Relaxed point defects in Ba2Sr2As2O (I4/mmm)

Each is one defect in a periodic cell, named by the atoms that it adds and removes. Nearby atoms may have rearranged, and its site needn't be the most stable one. Unless it was free, the lattice is the bulk crystal's, which may come from another functional.

As in place of one Ba atom (As17Ba15O8Sr16, charge -3), relaxed in r2SCAN+rVV10:
56
Lattice="-9.809 0 0 0 -9.809 0 -4.9045 -4.9045 17.0405" pbc="T T T"
O -4.851 -9.768 0.028
O -9.787 -4.829 0.016
Sr -7.376 -9.761 0.229
Sr -2.324 -9.76 0.25
Sr -9.777 -7.35 0.216
Sr -9.786 -2.305 0.251
As -2.554 -7.101 2.104
As -7.126 -2.532 2.116
As -7.275 -7.248 2.225
As -2.737 -2.726 2.175
Ba -4.728 -9.906 2.912
Ba -9.914 -4.712 2.911
Ba -4.95 -4.938 3.013
As -1.128 -1.097 3.058
Ba -2.212 -7.724 5.246
Ba -7.709 -2.219 5.266
Ba -7.452 -7.448 5.468
Ba -2.423 -2.424 5.571
As -4.933 -9.803 6.27
As -9.81 -4.934 6.268
As -4.934 -4.929 6.293
As -9.756 -9.757 6.537
Sr -4.887 -7.34 8.413
Sr -7.344 -4.885 8.417
Sr -2.465 -4.924 8.396
Sr -4.925 -2.463 8.401
O -12.264 -12.262 8.558
Sr -9.798 -12.249 8.574
Sr -12.25 -9.796 8.572
Sr -7.335 -9.797 8.571
Sr -9.8 -7.333 8.568
O -7.337 -7.335 8.618
O -7.356 -12.252 8.656
O -12.256 -7.354 8.666
As -4.893 -4.89 10.691
As -9.806 -9.802 10.773
As -4.884 -9.8 10.766
As -9.803 -4.881 10.769
Ba -12.295 -12.289 11.433
Ba -7.303 -12.266 11.44
Ba -12.272 -7.295 11.44
Ba -7.308 -7.303 11.44
Ba -9.818 -9.802 14.087
Ba -4.852 -9.743 14.188
Ba -4.868 -4.86 14.168
Ba -9.763 -4.838 14.189
As -12.236 -12.214 14.795
As -7.317 -12.239 14.794
As -12.257 -7.296 14.794
As -7.314 -7.284 14.792
O -4.85 -4.83 16.715
O -9.793 -9.773 16.795
Sr -7.345 -9.791 16.896
Sr -9.813 -7.324 16.9
Sr -9.791 -12.216 17.026
Sr -12.235 -9.763 17.023

As in place of one Ba atom (As17Ba15O8Sr16, charge -2, atomic moments summing to 0.5 μB), relaxed in r2SCAN+rVV10:
56
Lattice="-9.809 0 0 0 -9.809 0 -4.9045 -4.9045 17.0405" pbc="T T T"
O -4.869 -9.775 0.009
O -9.778 -4.842 0.036
Sr -7.374 -9.79 0.197
Sr -9.748 -7.378 0.169
Sr -9.831 -2.293 0.324
As -2.517 -7.156 2.128
As -7.247 -7.236 2.224
As -7.194 -2.542 2.17
As -2.605 -2.678 2.258
As -1.484 -10.405 2.945
Ba -4.813 -9.819 2.903
Ba -9.772 -4.923 2.922
Ba -4.93 -4.928 3.011
Ba -2.289 -7.681 5.342
Ba -7.499 -2.303 5.419
Ba -7.457 -7.496 5.492
Ba -2.375 -2.343 5.556
As -4.933 -9.819 6.286
As -9.801 -4.924 6.257
As -4.938 -4.91 6.29
As -9.765 -9.818 6.486
Sr -4.894 -7.347 8.429
Sr -7.347 -4.904 8.439
Sr -2.461 -4.925 8.391
Sr -4.912 -2.473 8.448
Sr -9.803 -7.351 8.55
O -12.261 -2.46 8.537
Sr -9.797 -12.272 8.572
O -7.351 -12.266 8.62
Sr -12.253 -9.81 8.583
Sr -7.345 -9.811 8.587
O -12.256 -7.366 8.613
O -7.346 -7.354 8.6
As -4.89 -4.902 10.689
As -9.807 -9.808 10.772
As -4.889 -9.805 10.772
As -9.807 -4.9 10.76
Ba -12.286 -12.293 11.434
Ba -12.265 -7.318 11.428
Ba -7.317 -7.306 11.443
Ba -7.307 -12.291 11.451
Ba -9.792 -9.796 14.089
Ba -9.816 -4.863 14.137
Ba -4.819 -4.895 14.131
Ba -4.854 -9.74 14.184
As -12.235 -12.218 14.803
As -7.326 -12.223 14.795
As -12.23 -7.307 14.81
As -7.323 -7.302 14.819
O -4.843 -4.851 16.68
O -9.773 -9.768 16.851
Sr -7.323 -9.803 16.931
Sr -7.278 -14.602 17.023
Sr -9.82 -12.207 17.019
Sr -12.234 -9.736 17.005
Sr -9.798 -7.333 16.965

As in place of one Sr atom (As17Ba16O8Sr15, charge +1), loosely relaxed in r2SCAN+rVV10:
56
Lattice="-9.809 0 0 0 -9.809 0 -4.9045 -4.9045 17.0405" pbc="T T T"
O -4.838 -9.788 0.011
O -4.812 -4.895 0.016
Sr -7.209 -4.597 0.001
As -7.585 -7.25 1.987
As -2.401 -2.499 2.232
As -7.36 -2.435 2.244
As -2.649 -7.333 2.336
Ba -9.854 -9.776 2.83
Ba -4.827 -9.912 2.91
Ba -4.862 -4.83 2.94
Ba -9.867 -4.926 3.009
Ba -7.368 -7.379 5.593
Ba -2.489 -7.382 5.631
Ba -7.381 -2.439 5.587
Ba -2.435 -2.446 5.61
As -9.82 -9.81 6.273
As -4.928 -9.817 6.279
As -9.822 -4.916 6.302
As -4.928 -4.909 6.289
O -7.374 -7.365 8.418
Sr -7.379 -9.822 8.523
Sr -2.466 -9.808 8.531
Sr -9.832 -7.363 8.529
Sr -4.917 -7.358 8.518
O -2.471 -7.361 8.534
Sr -7.369 -4.906 8.498
Sr -2.476 -4.914 8.514
Sr -9.822 -2.454 8.515
O -7.377 -2.459 8.509
Sr -4.927 -2.461 8.503
O -12.279 -12.266 8.632
As -9.832 -9.807 10.743
As -4.918 -9.822 10.729
As -9.827 -4.907 10.757
As -4.916 -4.898 10.769
Ba -12.272 -12.28 11.446
Ba -7.387 -12.281 11.406
Ba -12.292 -7.341 11.444
Ba -7.332 -7.347 11.426
Ba -4.969 -9.831 14.024
Ba -9.768 -9.744 14.08
Ba -9.727 -5.001 14.127
Ba -4.95 -4.867 14.209
As -7.566 -12.237 14.698
As -7.303 -7.403 14.798
As -12.257 -7.34 14.799
As -12.476 -12.156 15.054
Sr -7.189 -14.308 17.038
Sr -9.967 -12.262 17.035
As -14.129 -11.956 17.035
Sr -7.28 -10.162 17.036
O -14.534 -10.082 17.033
Sr -5.048 -7.451 17.039
Sr -9.492 -7.318 17.039
O -14.681 -5.137 17.024
Sr -12.266 -5.083 17.039

As in place of one Sr atom (As17Ba16O8Sr15, charge -1), loosely relaxed in r2SCAN+rVV10:
56
Lattice="-9.809 0 0 0 -9.809 0 -4.9045 -4.9045 17.0405" pbc="T T T"
O -4.849 -9.784 0.028
O -4.853 -4.893 0.016
Sr -0.08 -2.508 0.038
O -9.783 -0.15 0.039
Sr -2.316 -9.427 0.06
Sr -2.415 -5.189 0.065
O -9.72 -5.038 0.164
As -9.482 -7.026 0.379
As -7.54 -7.248 2.056
As -2.453 -2.467 2.233
As -7.41 -2.412 2.192
As -2.925 -7.331 2.441
Ba -9.882 -9.7 2.809
Ba -4.895 -9.941 2.888
Ba -9.953 -5.009 2.949
Ba -4.973 -4.802 2.911
Ba -7.409 -2.447 5.538
Ba -7.323 -7.38 5.592
Ba -2.532 -7.38 5.63
Ba -2.44 -2.457 5.571
As -9.822 -9.817 6.267
As -4.923 -9.83 6.303
As -9.816 -4.916 6.295
As -4.93 -4.898 6.31
O -7.361 -7.367 8.366
Sr -7.365 -9.816 8.511
Sr -2.463 -9.816 8.525
Sr -9.818 -7.367 8.519
Sr -4.919 -7.361 8.548
O -2.474 -7.368 8.517
Sr -7.368 -4.915 8.503
Sr -2.461 -4.92 8.508
Sr -9.815 -2.46 8.495
O -7.37 -2.46 8.527
Sr -4.92 -2.464 8.488
O -2.457 -2.463 8.473
As -9.8 -9.798 10.681
As -9.798 -4.94 10.694
As -4.916 -9.816 10.754
As -4.923 -4.917 10.761
Ba -12.247 -12.289 11.397
Ba -7.376 -12.279 11.431
Ba -12.288 -7.353 11.507
Ba -7.305 -7.36 11.529
Ba -9.752 -9.811 14.039
Ba -9.743 -4.907 14.086
Ba -4.829 -10.041 14.189
Ba -4.857 -4.73 14.275
As -11.94 -12.277 14.57
As -7.415 -12.24 14.743
As -12.238 -7.353 14.83
As -7.237 -7.436 14.837
Sr -12.182 -9.747 16.924
Sr -12.286 -14.674 16.963
Sr -9.908 -12.257 16.997
Sr -9.614 -7.32 16.965

As in place of one Sr atom (As17Ba16O8Sr15, charge -3), relaxed in r2SCAN+rVV10:
56
Lattice="-9.809 0 0 0 -9.809 0 -4.9045 -4.9045 17.0405" pbc="T T T"
Sr -7.518 -9.555 -0.001
Sr -7.496 -5.14 0.008
O -4.89 -9.793 0.054
Sr -4.966 -7.35 0.149
O -4.898 -4.905 0.094
Sr -4.811 -2.451 0.067
Sr -0.064 -2.445 0.207
O -9.795 -4.769 0.3
O -9.796 -0.131 0.352
As -2.562 -7.348 2.34
As -2.468 -2.462 2.34
As -7.311 -2.442 2.296
As -7.245 -7.36 2.39
Ba -9.83 -5.069 2.839
Ba -4.865 -9.867 2.854
Ba -9.832 -9.642 2.865
Ba -4.884 -4.838 2.865
Ba -7.415 -2.447 5.539
Ba -7.291 -7.359 5.586
Ba -2.512 -7.348 5.571
Ba -2.378 -2.456 5.565
As -4.893 -9.808 6.34
As -9.799 -4.902 6.347
As -4.895 -4.909 6.34
As -9.801 -9.819 6.353
Sr -12.248 -9.821 8.534
Sr -9.801 -7.357 8.47
Sr -12.247 -4.894 8.539
Sr -4.899 -2.453 8.5
O -12.253 -12.261 8.58
O -7.346 -12.261 8.563
Sr -7.355 -9.821 8.557
O -12.252 -7.358 8.579
O -7.351 -7.357 8.583
Sr -4.9 -7.358 8.557
Sr -7.356 -4.893 8.552
Sr -9.795 -12.263 8.661
As -9.812 -9.77 10.749
As -4.889 -9.773 10.733
As -4.886 -4.939 10.697
As -9.813 -4.946 10.768
Ba -12.173 -7.365 11.423
Ba -7.445 -7.36 11.459
Ba -12.373 -12.265 11.571
Ba -7.185 -12.267 11.614
Ba -4.777 -5.28 13.95
Ba -9.942 -9.721 14.148
Ba -4.798 -9.501 14.051
Ba -9.897 -4.981 14.224
As -8.071 -12.214 14.638
As -12.006 -12.253 14.752
As -5.582 -12.313 14.83
As -7.314 -7.358 14.828
As -12.21 -7.344 14.895
Sr -7.119 -14.306 16.871
Sr -7.153 -10.186 16.889

As in place of one Sr atom (As17Ba16O8Sr15, charge -2, atomic moments summing to 0.5 μB), relaxed in r2SCAN+rVV10:
56
Lattice="-9.809 0 0 0 -9.809 0 -4.9045 -4.9045 17.0405" pbc="T T T"
Sr -7.439 -5.043 0.068
Sr -2.393 -5.003 0.079
O -9.816 -4.763 0.08
O -4.916 -4.847 0.119
Sr -4.874 -2.363 0.078
Sr -4.94 -7.308 0.195
Sr -9.823 -2.401 0.242
O -9.8 -9.896 0.43
As -2.565 -7.317 2.345
As -2.471 -2.476 2.306
As -7.328 -2.434 2.289
As -7.244 -7.334 2.385
Ba -9.805 -5.102 2.8
Ba -4.869 -9.843 2.879
Ba -9.825 -9.618 2.919
Ba -4.922 -4.809 2.948
Ba -7.287 -7.374 5.604
Ba -2.518 -7.349 5.583
Ba -7.44 -2.458 5.56
Ba -2.363 -2.478 5.565
As -4.888 -9.833 6.327
As -9.801 -4.932 6.312
As -4.892 -4.92 6.333
As -9.802 -9.841 6.372
Sr -9.801 -7.381 8.447
Sr -12.256 -9.844 8.526
Sr -7.347 -9.842 8.545
Sr -12.246 -4.917 8.547
Sr -7.358 -4.916 8.543
Sr -4.9 -2.482 8.466
O -12.247 -7.383 8.581
O -7.356 -7.381 8.57
Sr -4.898 -7.377 8.575
O -12.258 -2.473 8.577
O -7.348 -2.471 8.572
Sr -9.803 -12.279 8.67
As -4.9 -4.953 10.631
As -9.811 -9.809 10.762
As -4.901 -9.77 10.792
As -9.813 -4.945 10.784
Ba -12.141 -7.436 11.393
Ba -7.455 -7.418 11.425
Ba -12.442 -12.283 11.547
Ba -7.196 -12.286 11.557
Ba -4.779 -5.631 13.757
Ba -9.904 -9.66 14.168
Ba -9.835 -4.874 14.241
Ba -4.875 -9.687 14.302
As -5.53 -12.682 14.513
As -12.052 -12.148 14.763
As -7.815 -11.965 14.755
As -7.365 -7.307 14.835
As -12.17 -7.347 14.907
Sr -7.084 -14.28 16.877
O -9.79 -14.624 17.028
Sr -12.478 -14.356 16.991

Ba in place of one O atom (As16Ba17O7Sr16, charge +2, atomic moments summing to 0.6 μB), relaxed in r2SCAN+rVV10:
56
Lattice="-9.809 0 0 0 -9.809 0 -4.9045 -4.9045 17.0405" pbc="T T T"
O -4.896 -9.811 0.079
Sr -9.786 -7.278 0.074
Sr -4.863 -7.334 0.094
O -9.778 -4.908 0.074
Sr -7.303 -4.908 0.122
O -4.857 -4.905 0.106
Sr -2.428 -4.905 0.052
Sr -9.776 -2.536 0.077
Sr -4.862 -2.476 0.092
Sr -7.249 -9.816 0.354
As -7.346 -7.359 2.305
As -2.385 -7.389 2.25
As -7.338 -2.455 2.306
As -2.386 -2.422 2.254
Ba -9.791 -4.909 3.038
Ba -4.837 -4.904 3.004
Ba -4.79 -9.803 3.07
Ba -9.815 -9.816 3.192
Ba -7.294 -7.273 5.62
Ba -7.295 -2.535 5.616
Ba -2.413 -7.326 5.658
Ba -2.425 -2.487 5.654
As -4.829 -9.812 6.341
As -9.796 -9.806 6.377
As -9.762 -4.905 6.38
As -4.858 -4.904 6.37
Sr -7.298 -9.807 8.294
O -12.217 -12.27 8.595
Sr -9.771 -12.26 8.554
Sr -4.852 -12.274 8.578
O -7.312 -12.234 8.577
Sr -12.226 -9.808 8.563
Sr -9.769 -7.355 8.569
O -7.31 -7.38 8.573
O -12.215 -7.345 8.584
Sr -4.85 -7.342 8.565
Sr -12.207 -4.904 8.616
Sr -7.323 -4.902 8.644
As -9.815 -9.805 10.766
As -4.809 -9.805 10.751
As -4.872 -4.908 10.828
As -9.762 -4.894 10.86
Ba -7.329 -11.823 11.326
Ba -7.302 -7.789 11.326
Ba -12.183 -12.252 11.488
Ba -12.202 -7.366 11.493
Ba -7.318 -4.901 12.87
Ba -4.838 -9.811 14.135
Ba -4.325 -4.917 14.106
Ba -9.787 -9.809 14.165
Ba -10.244 -4.897 14.283
As -7.276 -7.384 14.845
As -7.319 -12.237 14.852
As -12.237 -12.212 14.974
As -12.233 -7.414 14.978
Sr -7.412 -4.903 17.032

Ba in place of one O atom (As16Ba17O7Sr16, charge +4), relaxed in r2SCAN+rVV10:
56
Lattice="-9.809 0 0 0 -9.809 0 -4.9045 -4.9045 17.0405" pbc="T T T"
O -4.862 -4.907 0.03
O -4.915 -9.81 0.059
Sr -2.571 -9.817 0.059
Sr -4.863 -7.327 0.106
Sr -9.784 -7.227 0.091
O -9.779 -4.905 0.054
Sr -7.3 -4.907 0.132
Sr -2.438 -4.904 0.065
Sr -9.785 -2.582 0.092
Sr -4.875 -2.486 0.11
Sr -7.225 -9.802 0.339
As -2.376 -7.408 2.233
As -2.373 -2.409 2.238
As -7.364 -7.369 2.281
As -7.366 -2.433 2.277
Ba -4.835 -4.908 3.04
Ba -4.809 -9.808 3.116
Ba -9.791 -4.906 3.083
Ba -9.804 -9.812 3.266
Ba -7.287 -7.278 5.62
Ba -7.29 -2.534 5.618
Ba -2.415 -7.321 5.65
Ba -2.417 -2.488 5.652
As -4.82 -9.809 6.343
As -9.781 -9.811 6.386
As -9.753 -4.906 6.39
As -4.853 -4.906 6.368
Sr -7.291 -9.808 8.271
Sr -12.216 -9.809 8.514
Sr -4.842 -7.351 8.546
Sr -9.764 -2.467 8.545
O -12.208 -12.267 8.627
Sr -4.841 -12.265 8.551
O -7.304 -12.235 8.61
O -12.21 -7.35 8.627
O -7.302 -7.381 8.61
Sr -9.766 -7.343 8.552
Sr -12.207 -4.905 8.606
Sr -7.314 -4.904 8.614
As -9.806 -9.807 10.771
As -4.801 -9.809 10.753
As -4.861 -4.893 10.844
As -9.797 -4.905 10.878
Ba -7.299 -11.831 11.29
Ba -7.306 -7.792 11.291
Ba -12.17 -12.187 11.434
Ba -12.189 -7.431 11.437
Ba -7.356 -4.908 12.841
Ba -4.348 -4.886 14.035
Ba -4.819 -9.798 14.139
Ba -9.806 -9.815 14.198
Ba -10.262 -4.915 14.315
As -7.248 -12.307 14.88
As -7.268 -7.323 14.875
As -12.264 -12.247 14.974
As -12.27 -7.363 14.984

Ba in place of one O atom (As16Ba17O7Sr16, charge -2), loosely relaxed in r2SCAN+rVV10:
56
Lattice="-9.809 0 0 0 -9.809 0 -4.9045 -4.9045 17.0405" pbc="T T T"
Sr -7.319 -4.933 0.002
Sr -7.105 -0.082 0.035
Sr -0.076 -7.106 0.074
As -7.336 -7.374 2.23
As -2.522 -7.277 2.231
As -7.266 -2.525 2.234
As -2.384 -2.405 2.177
Ba -4.89 -9.792 3.016
Ba -9.818 -4.871 3.015
Ba -4.897 -4.903 2.988
Ba -9.793 -9.802 3.108
Ba -7.362 -7.367 5.578
Ba -2.434 -7.368 5.551
Ba -7.366 -2.437 5.558
Ba -2.44 -2.446 5.568
As -4.919 -9.793 6.307
As -9.827 -4.889 6.308
As -4.914 -4.891 6.309
As -9.817 -9.798 6.364
Sr -9.806 -12.256 8.521
Sr -7.363 -9.813 8.523
Sr -2.452 -9.806 8.513
Sr -9.813 -7.357 8.516
O -7.358 -7.358 8.511
Sr -4.903 -7.356 8.495
O -2.454 -7.356 8.51
Sr -7.352 -4.902 8.487
Sr -2.452 -4.907 8.498
O -7.357 -2.454 8.512
Sr -4.907 -2.455 8.488
O -2.452 -2.452 8.512
As -4.895 -4.913 10.647
As -9.802 -9.822 10.702
As -4.89 -9.827 10.705
As -9.793 -4.92 10.706
Ba -7.353 -7.348 11.448
Ba -12.269 -12.264 11.459
Ba -7.352 -12.272 11.472
Ba -12.274 -7.349 11.472
Ba -4.922 -4.914 13.907
Ba -9.815 -9.814 14.035
Ba -4.896 -9.843 14.017
Ba -9.823 -4.92 14.016
As -12.333 -12.308 14.846
As -7.448 -12.187 14.786
As -12.191 -7.438 14.782
As -7.371 -7.345 14.785
Sr -14.635 -7.604 16.942
Sr -7.602 -14.632 16.98
Sr -9.838 -12.225 17.032
O -9.809 -9.81 17.022
Sr -7.393 -9.779 17.015
O -4.905 -9.807 17.034
Sr -9.777 -7.395 17.022
O -9.805 -4.906 17.034
Ba -4.905 -4.909 17.027

Ba in place of one O atom (As16Ba17O7Sr16, charge +3, atomic moments summing to 0.2 μB), relaxed in r2SCAN+rVV10:
56
Lattice="-9.809 0 0 0 -9.809 0 -4.9045 -4.9045 17.0405" pbc="T T T"
Sr -2.501 -9.808 0.048
O -9.776 -4.905 0.042
O -4.899 -9.811 0.054
Sr -9.784 -7.28 0.08
Sr -4.863 -7.335 0.111
Sr -7.305 -4.906 0.129
O -4.859 -4.907 0.055
Sr -2.426 -4.906 0.068
Sr -9.78 -2.531 0.088
Sr -4.861 -2.479 0.11
Sr -7.258 -9.814 0.367
As -2.391 -7.385 2.249
As -7.341 -7.352 2.296
As -7.342 -2.456 2.299
As -2.392 -2.429 2.255
Ba -9.789 -4.91 3.047
Ba -4.838 -4.905 3.021
Ba -4.798 -9.808 3.084
Ba -9.81 -9.811 3.195
Ba -7.295 -7.282 5.609
Ba -2.415 -7.32 5.638
Ba -7.299 -2.527 5.607
Ba -2.419 -2.49 5.637
As -4.827 -9.807 6.341
As -9.793 -9.807 6.374
As -9.762 -4.905 6.385
As -4.858 -4.906 6.376
Sr -7.3 -9.807 8.278
Sr -9.77 -12.263 8.542
Sr -12.225 -9.808 8.519
Sr -9.772 -7.353 8.549
O -12.215 -12.267 8.63
O -7.312 -12.234 8.605
O -7.311 -7.379 8.602
O -12.217 -7.348 8.628
Sr -4.851 -7.343 8.554
Sr -12.211 -4.903 8.61
Sr -7.32 -4.903 8.617
Sr -4.849 -2.464 8.555
As -9.812 -9.806 10.769
As -4.812 -9.809 10.752
As -4.864 -4.897 10.85
As -9.784 -4.907 10.875
Ba -7.306 -11.825 11.296
Ba -7.318 -7.794 11.297
Ba -12.181 -12.192 11.448
Ba -12.199 -7.426 11.45
Ba -7.326 -4.905 12.855
Ba -4.336 -4.896 14.132
Ba -9.8 -9.821 14.2
Ba -4.821 -9.799 14.157
Ba -10.228 -4.915 14.342
As -7.284 -12.266 14.854
As -7.296 -7.356 14.851
As -12.232 -12.224 14.959
As -12.234 -7.394 14.966

Ba in place of one O atom (As16Ba17O7Sr16, charge +1, atomic moments summing to 0.3 μB), relaxed in r2SCAN+rVV10:
56
Lattice="-9.809 0 0 0 -9.809 0 -4.9045 -4.9045 17.0405" pbc="T T T"
Sr -9.812 -7.321 0.03
Sr -2.433 -4.902 0.044
Sr -9.788 -2.496 0.031
O -4.896 -9.812 0.081
Sr -4.859 -7.336 0.088
O -9.785 -4.909 0.083
Sr -7.316 -4.914 0.121
O -4.865 -4.904 0.149
Sr -4.862 -2.474 0.088
Sr -7.282 -9.816 0.358
As -2.408 -7.373 2.263
As -7.337 -7.35 2.313
As -7.326 -2.469 2.317
As -2.401 -2.437 2.26
Ba -9.79 -4.908 3.004
Ba -4.843 -4.904 3.001
Ba -4.785 -9.807 3.051
Ba -9.822 -9.814 3.17
Ba -7.3 -7.287 5.624
Ba -7.305 -2.516 5.62
Ba -2.413 -7.327 5.656
Ba -2.42 -2.48 5.651
As -4.831 -9.812 6.341
As -9.792 -9.809 6.392
As -9.765 -4.906 6.381
As -4.854 -4.906 6.38
Sr -7.299 -9.806 8.307
O -12.22 -12.271 8.582
Sr -9.774 -12.255 8.564
O -7.315 -12.234 8.563
Sr -12.229 -9.807 8.567
Sr -9.772 -7.359 8.567
O -7.315 -7.378 8.56
O -12.216 -7.343 8.575
Sr -4.852 -7.337 8.567
Sr -12.202 -4.903 8.631
Sr -7.329 -4.901 8.639
Sr -4.855 -2.469 8.574
As -9.818 -9.804 10.762
As -4.823 -9.806 10.753
As -4.889 -4.912 10.803
As -9.728 -4.893 10.871
Ba -7.345 -11.856 11.345
Ba -7.32 -7.749 11.341
Ba -12.194 -12.266 11.506
Ba -12.198 -7.351 11.51
Ba -7.245 -4.899 12.968
Ba -4.184 -4.932 14.09
Ba -9.801 -9.804 14.166
Ba -4.857 -9.816 14.151
Ba -10.214 -4.889 14.3
As -7.379 -12.168 14.828
As -7.324 -7.447 14.824
As -12.214 -12.176 14.963
As -12.199 -7.453 14.965
Sr -7.369 -4.903 17.013

Ba in place of one As atom (As15Ba17O8Sr16, charge +1, atomic moments summing to 1.4 μB), relaxed in r2SCAN+rVV10:
56
Lattice="-9.809 0 0 0 -9.809 0 -4.9045 -4.9045 17.0405" pbc="T T T"
Sr -4.896 -7.357 0.015
Sr -7.349 -4.908 0.013
Sr -2.445 -4.905 0.017
Sr -4.894 -2.453 0.014
As -2.443 -7.356 2.23
As -7.337 -7.348 2.23
As -7.343 -2.455 2.227
As -2.446 -2.457 2.236
Ba -9.793 -9.81 2.57
Ba -4.906 -4.902 2.865
Ba -4.902 -9.807 2.974
Ba -9.803 -4.901 2.974
Ba -7.245 -7.24 5.614
Ba -2.582 -7.222 5.55
Ba -7.249 -2.555 5.56
Ba -2.594 -2.59 5.617
Ba -9.867 -9.818 5.745
As -4.89 -9.808 6.348
As -9.822 -4.905 6.348
As -4.917 -4.905 6.315
O -12.275 -12.27 8.615
O -7.356 -12.265 8.639
Sr -4.915 -12.28 8.595
O -7.354 -7.348 8.607
Sr -4.905 -7.337 8.593
Sr -7.344 -4.899 8.588
Sr -2.477 -4.909 8.6
Sr -7.249 -9.809 8.695
Sr -2.573 -9.806 8.708
O -12.272 -7.351 8.667
Sr -9.817 -7.242 8.702
Sr -9.813 -2.566 8.7
As -9.813 -9.809 10.682
As -4.91 -9.807 10.819
As -9.809 -4.901 10.819
As -4.911 -4.901 10.778
Ba -12.287 -12.281 11.524
Ba -7.343 -12.278 11.527
Ba -12.286 -7.334 11.529
Ba -7.338 -7.333 11.521
Ba -9.805 -9.81 14.112
Ba -4.902 -9.811 14.137
Ba -9.803 -4.905 14.137
Ba -4.903 -4.904 14.13
As -12.248 -12.261 14.829
As -7.354 -12.26 14.833
As -12.249 -7.366 14.833
As -7.354 -7.367 14.829
Sr -4.895 -12.234 17.007
O -9.802 -9.809 17.026
O -4.897 -9.811 16.988
Sr -4.895 -7.387 17.004
Sr -12.223 -4.905 17.002
O -9.8 -4.906 16.988
Sr -7.376 -4.907 17.01
O -4.894 -4.906 16.985

Ba in place of one As atom (As15Ba17O8Sr16, charge +3), loosely relaxed in r2SCAN+rVV10:
56
Lattice="-9.809 0 0 0 -9.809 0 -4.9045 -4.9045 17.0405" pbc="T T T"
Sr -9.75 -7.335 0.015
Sr -4.843 -7.346 0.006
Sr -9.758 -2.46 0.01
Sr -4.836 -2.454 0.029
O -9.716 -9.805 0.104
O -4.871 -9.803 0.058
Sr -2.396 -9.803 0.09
O -9.762 -4.897 0.078
O -4.839 -4.901 0.095
Sr -2.394 -4.902 0.061
As -7.302 -7.291 2.227
As -7.296 -2.493 2.224
As -2.375 -7.372 2.361
As -2.4 -2.444 2.362
Ba -9.293 -9.787 2.715
Ba -5.276 -9.788 2.784
Ba -9.717 -4.88 2.946
Ba -4.892 -4.916 2.907
Ba -2.359 -9.829 4.34
Ba -7.246 -2.555 5.636
Ba -7.269 -7.248 5.704
Ba -2.496 -6.85 5.779
Ba -2.482 -2.938 5.876
As -4.864 -9.827 6.283
As -9.732 -4.919 6.398
As -4.953 -4.91 6.411
O -7.341 -7.38 8.446
O -12.233 -7.344 8.527
O -12.233 -2.483 8.527
O -7.34 -2.441 8.478
Sr -4.896 -12.273 8.637
Sr -12.282 -9.808 8.601
Sr -7.282 -9.818 8.613
Sr -4.885 -7.358 8.618
Sr -9.783 -7.319 8.639
Sr -7.332 -4.904 8.645
Sr -9.77 -2.502 8.638
Sr -12.247 -4.92 8.884
As -9.775 -9.814 10.721
As -4.883 -9.812 10.775
As -9.757 -4.911 10.821
As -4.917 -4.912 10.823
Ba -12.222 -12.215 11.58
Ba -7.326 -12.243 11.574
Ba -12.233 -7.416 11.583
Ba -7.321 -7.378 11.568
Ba -9.742 -9.801 14.135
Ba -4.87 -9.81 14.146
Ba -9.688 -4.906 14.12
Ba -4.916 -4.901 14.109
As -12.198 -12.229 14.84
As -12.202 -7.385 14.839
As -7.298 -12.26 14.895
As -7.299 -7.355 14.893
Sr -12.195 -4.904 16.768
Sr -12.206 -9.801 17.038

Ba in place of one As atom (As15Ba17O8Sr16, charge +5), loosely relaxed in r2SCAN+rVV10:
56
Lattice="-9.809 0 0 0 -9.809 0 -4.9045 -4.9045 17.0405" pbc="T T T"
O -4.865 -9.803 0.045
Sr -9.75 -7.324 0
Sr -4.847 -7.347 0.004
Sr -7.305 -4.898 0
Sr -4.843 -2.453 0.022
O -9.707 -9.806 0.075
Sr -2.404 -9.804 0.079
O -9.769 -4.898 0.081
O -4.84 -4.901 0.119
Sr -2.397 -4.902 0.055
As -7.314 -7.307 2.236
As -7.303 -2.489 2.233
As -2.378 -7.41 2.392
As -2.395 -2.399 2.395
Ba -9.308 -9.803 2.587
Ba -5.259 -9.79 2.785
Ba -9.72 -4.883 2.94
Ba -4.904 -4.915 2.854
Ba -2.285 -9.815 4.36
Ba -7.176 -2.615 5.639
Ba -7.189 -7.189 5.667
Ba -2.579 -6.815 5.778
Ba -2.583 -2.981 5.831
As -4.825 -9.824 6.274
As -9.748 -4.912 6.4
As -4.979 -4.904 6.441
O -12.219 -7.357 8.43
O -7.356 -7.399 8.363
O -12.217 -2.466 8.442
O -7.353 -2.426 8.382
Sr -4.897 -12.278 8.648
Sr -4.892 -7.353 8.633
Sr -7.217 -9.816 8.676
Sr -2.545 -9.812 8.683
Sr -9.778 -7.24 8.702
Sr -7.322 -4.907 8.652
Sr -9.772 -2.582 8.707
Sr -12.265 -4.917 8.872
As -9.778 -9.813 10.626
As -4.881 -9.81 10.793
As -9.76 -4.913 10.835
As -4.916 -4.912 10.818
Ba -7.305 -12.261 11.642
Ba -12.233 -12.237 11.646
Ba -7.311 -7.371 11.638
Ba -12.251 -7.38 11.654
Ba -9.751 -9.799 14.132
Ba -9.677 -4.903 14.149
Ba -4.918 -4.902 14.134
Ba -4.865 -9.811 14.172
As -12.196 -12.217 14.845
As -12.194 -7.395 14.845
As -7.301 -12.253 14.904
As -7.304 -7.36 14.901
Sr -12.177 -4.903 16.738
Sr -14.657 -7.378 17.025
